Relaxed structures: P4/nmm PrOBr(001) on I4/mmm Rb2CaH4(001)

5 cells of PrOBr(001) on 4 of Rb2CaH4(001), with [2-10] along [010]; the film is strained by −2.8% and −2.8% in the plane and +4.7% along its normal. The learned potential PET-MAD placed the film on the substrate, for up to three pairs of terminations. DFT then relaxed up to 6 Å on each side of the interface, with the rest of the substrate held and the rest of the film rigid, and the same atoms of each slab alone.

The interface (30 Br, 12 Ca, 48 H, 30 O, 30 Pr and 24 Rb atoms), relaxed in r2SCAN+rVV10:
174
Lattice="8.918 0 0 0 8.918 0 0 0 57.6" pbc="T T F"
H 0 4.451 6.873
H 4.459 4.451 6.873
H 0 8.91 6.873
H 4.459 8.91 6.873
Rb 2.23 2.224 6.97
Rb 6.689 2.224 6.97
Rb 2.23 6.684 6.97
Rb 6.689 6.684 6.97
H 2.227 0.002 9.183
Ca 4.458 0.001 9.165
H 6.686 0.002 9.183
Ca 8.917 0.001 9.165
H 0.004 2.231 9.186
H 4.463 2.231 9.186
H 2.227 4.461 9.183
Ca 4.458 4.46 9.165
H 6.686 4.461 9.183
Ca 8.917 4.46 9.165
H 0.004 6.69 9.186
H 4.463 6.69 9.186
Rb 2.229 2.229 11.339
Rb 6.689 2.229 11.339
Rb 2.229 6.689 11.339
Rb 6.689 6.689 11.339
H 0 0 11.463
H 4.459 0 11.463
H 0 4.459 11.463
H 4.459 4.459 11.463
H 2.229 2.229 14.216
H 6.689 2.229 14.216
H 2.229 6.689 14.216
H 6.689 6.689 14.216
Rb 0 0 14.339
Rb 4.459 0 14.339
Rb 0 4.459 14.339
Rb 4.459 4.459 14.339
H 2.229 0 16.517
H 6.689 0 16.517
H 0 2.229 16.517
Ca 2.229 2.229 16.517
H 4.459 2.229 16.517
Ca 6.689 2.229 16.517
H 2.229 4.459 16.517
H 6.689 4.459 16.517
H 0 6.689 16.517
Ca 2.229 6.689 16.517
H 4.459 6.689 16.517
Ca 6.689 6.689 16.517
Rb 0 0 18.696
Rb 4.459 0 18.696
Rb 0 4.459 18.696
Rb 4.459 4.459 18.696
H 2.229 2.229 18.819
H 6.689 2.229 18.819
H 2.229 6.689 18.819
H 6.689 6.689 18.819
H 0 0 21.572
H 4.459 0 21.572
H 0 4.459 21.572
H 4.459 4.459 21.572
Rb 2.229 2.229 21.695
Rb 6.689 2.229 21.695
Rb 2.229 6.689 21.695
Rb 6.689 6.689 21.695
Ca 0.011 0.005 23.873
H 0.007 2.237 23.862
H 4.454 2.219 23.859
H 2.221 4.467 23.884
Ca 4.448 4.451 23.871
H 6.681 4.461 23.863
Ca 8.913 4.469 23.872
H 0.006 6.696 23.888
H 4.455 6.678 23.887
H 2.239 8.907 23.889
Ca 4.468 8.906 23.871
H 6.699 8.915 23.858
Rb 6.69 2.228 25.959
Rb 2.231 2.226 26.071
Rb 2.229 6.691 26.087
Rb 6.691 6.683 26.073
H 0.037 0.064 26.172
H 4.42 4.386 26.162
H 8.853 4.492 26.171
H 4.534 8.88 26.163
Br 3.143 0.309 29.398
Br 6.745 2.092 29.422
Br 1.432 3.873 29.398
Br 4.969 5.698 29.399
Br 8.531 7.409 29.395
Pr 0.51 1.197 31.032
Pr 4.068 2.987 31.032
Pr 7.643 4.773 31.032
Pr 2.289 6.552 31.047
Pr 5.853 8.33 31.032
O 7.639 0.306 32.264
O 4.962 1.201 32.264
O 2.289 2.092 32.273
O 8.534 2.984 32.264
O 5.857 3.878 32.264
O 3.183 4.767 32.275
O 0.505 5.657 32.275
O 6.748 6.551 32.273
O 4.073 7.445 32.276
O 1.395 8.335 32.276
Pr 3.182 0.311 33.51
Pr 6.748 2.092 33.498
Pr 1.396 3.873 33.51
Pr 4.967 5.658 33.51
Pr 8.529 7.444 33.51
Br 0.505 1.2 35.071
Br 4.073 2.984 35.071
Br 7.64 4.768 35.071
Br 2.289 6.551 35.071
Br 5.856 8.335 35.071
Br 3.181 0.309 37.217
Br 6.748 2.092 37.217
Br 1.397 3.876 37.217
Br 4.964 5.66 37.217
Br 8.531 7.443 37.217
Pr 0.504 1.201 38.765
Pr 4.072 2.984 38.765
Pr 7.639 4.768 38.765
Pr 2.288 6.552 38.765
Pr 5.855 8.335 38.765
O 7.638 0.308 40.001
O 4.964 1.201 40.001
O 2.287 2.092 40.001
O 8.531 2.985 40.001
O 5.855 3.876 40.001
O 3.18 4.768 40.001
O 0.504 5.659 40.001
O 6.748 6.552 40.001
O 4.071 7.443 40.001
O 1.397 8.335 40.001
Pr 3.181 0.31 41.236
Pr 6.748 2.094 41.236
Pr 1.397 3.877 41.236
Pr 4.965 5.661 41.236
Pr 8.532 7.444 41.236
Br 0.505 1.2 42.783
Br 4.073 2.984 42.783
Br 7.64 4.768 42.783
Br 2.289 6.551 42.783
Br 5.856 8.335 42.783
Br 3.181 0.309 44.93
Br 6.748 2.092 44.93
Br 1.397 3.876 44.93
Br 4.964 5.66 44.93
Br 8.531 7.443 44.93
Pr 0.506 1.202 46.495
Pr 4.073 2.986 46.495
Pr 7.64 4.77 46.495
Pr 2.289 6.553 46.495
Pr 5.857 8.337 46.495
O 7.644 0.31 47.759
O 4.969 1.201 47.761
O 2.293 2.094 47.759
O 8.536 2.985 47.761
O 5.861 3.877 47.759
O 3.186 4.768 47.761
O 0.51 5.661 47.759
O 6.753 6.552 47.761
O 4.077 7.444 47.759
O 1.402 8.336 47.761
Pr 3.185 0.311 49.021
Pr 6.752 2.095 49.021
Pr 1.401 3.878 49.021
Pr 4.969 5.662 49.021
Pr 8.536 7.446 49.021
Br 0.508 1.202 50.67
Br 4.075 2.985 50.67
Br 7.642 4.769 50.67
Br 2.291 6.552 50.67
Br 5.859 8.336 50.67

The strained slab of P4/nmm PrOBr(001) alone (30 Br, 30 O and 30 Pr atoms), relaxed in r2SCAN+rVV10:
90
Lattice="8.918 0 0 0 8.918 0 0 0 34.56" pbc="T T F"
Br 3.181 0.305 6.681
Br 6.749 2.089 6.681
Br 1.398 3.873 6.681
Br 4.965 5.656 6.681
Br 8.532 7.44 6.681
Pr 0.506 1.198 8.318
Pr 4.073 2.981 8.318
Pr 7.641 4.765 8.318
Pr 2.289 6.548 8.318
Pr 5.857 8.332 8.318
O 7.64 0.306 9.553
O 4.965 1.197 9.553
O 2.29 2.089 9.553
O 8.532 2.981 9.553
O 5.857 3.873 9.553
O 3.182 4.765 9.553
O 0.506 5.656 9.553
O 6.749 6.548 9.553
O 4.073 7.44 9.553
O 1.398 8.332 9.553
Pr 3.181 0.306 10.79
Pr 6.749 2.089 10.79
Pr 1.398 3.873 10.791
Pr 4.965 5.656 10.79
Pr 8.532 7.44 10.791
Br 0.506 1.197 12.352
Br 4.073 2.981 12.352
Br 7.64 4.764 12.352
Br 2.289 6.548 12.352
Br 5.857 8.332 12.352
Br 3.181 0.306 14.498
Br 6.748 2.089 14.498
Br 1.397 3.873 14.498
Br 4.965 5.657 14.498
Br 8.532 7.44 14.498
Pr 0.505 1.198 16.046
Pr 4.072 2.981 16.046
Pr 7.639 4.765 16.046
Pr 2.288 6.548 16.046
Pr 5.856 8.332 16.046
O 7.639 0.305 17.282
O 4.965 1.198 17.282
O 2.288 2.089 17.282
O 8.532 2.981 17.282
O 5.855 3.873 17.282
O 3.181 4.765 17.282
O 0.504 5.656 17.282
O 6.748 6.549 17.282
O 4.071 7.44 17.282
O 1.397 8.332 17.282
Pr 3.182 0.307 18.517
Pr 6.749 2.09 18.517
Pr 1.398 3.874 18.517
Pr 4.965 5.658 18.517
Pr 8.532 7.441 18.517
Br 0.506 1.197 20.065
Br 4.073 2.981 20.065
Br 7.64 4.764 20.065
Br 2.289 6.548 20.065
Br 5.857 8.332 20.065
Br 3.181 0.306 22.211
Br 6.748 2.089 22.211
Br 1.397 3.873 22.211
Br 4.965 5.657 22.211
Br 8.532 7.44 22.211
Pr 0.506 1.199 23.776
Pr 4.073 2.983 23.776
Pr 7.641 4.766 23.776
Pr 2.29 6.55 23.776
Pr 5.857 8.334 23.776
O 7.644 0.307 25.04
O 4.97 1.198 25.042
O 2.294 2.09 25.04
O 8.537 2.982 25.042
O 5.861 3.874 25.04
O 3.186 4.765 25.042
O 0.51 5.658 25.04
O 6.753 6.549 25.042
O 4.077 7.441 25.04
O 1.402 8.332 25.042
Pr 3.186 0.308 26.302
Pr 6.753 2.091 26.302
Pr 1.402 3.875 26.302
Pr 4.969 5.659 26.302
Pr 8.536 7.442 26.302
Br 0.508 1.198 27.951
Br 4.075 2.982 27.951
Br 7.643 4.766 27.951
Br 2.292 6.549 27.951
Br 5.859 8.333 27.951
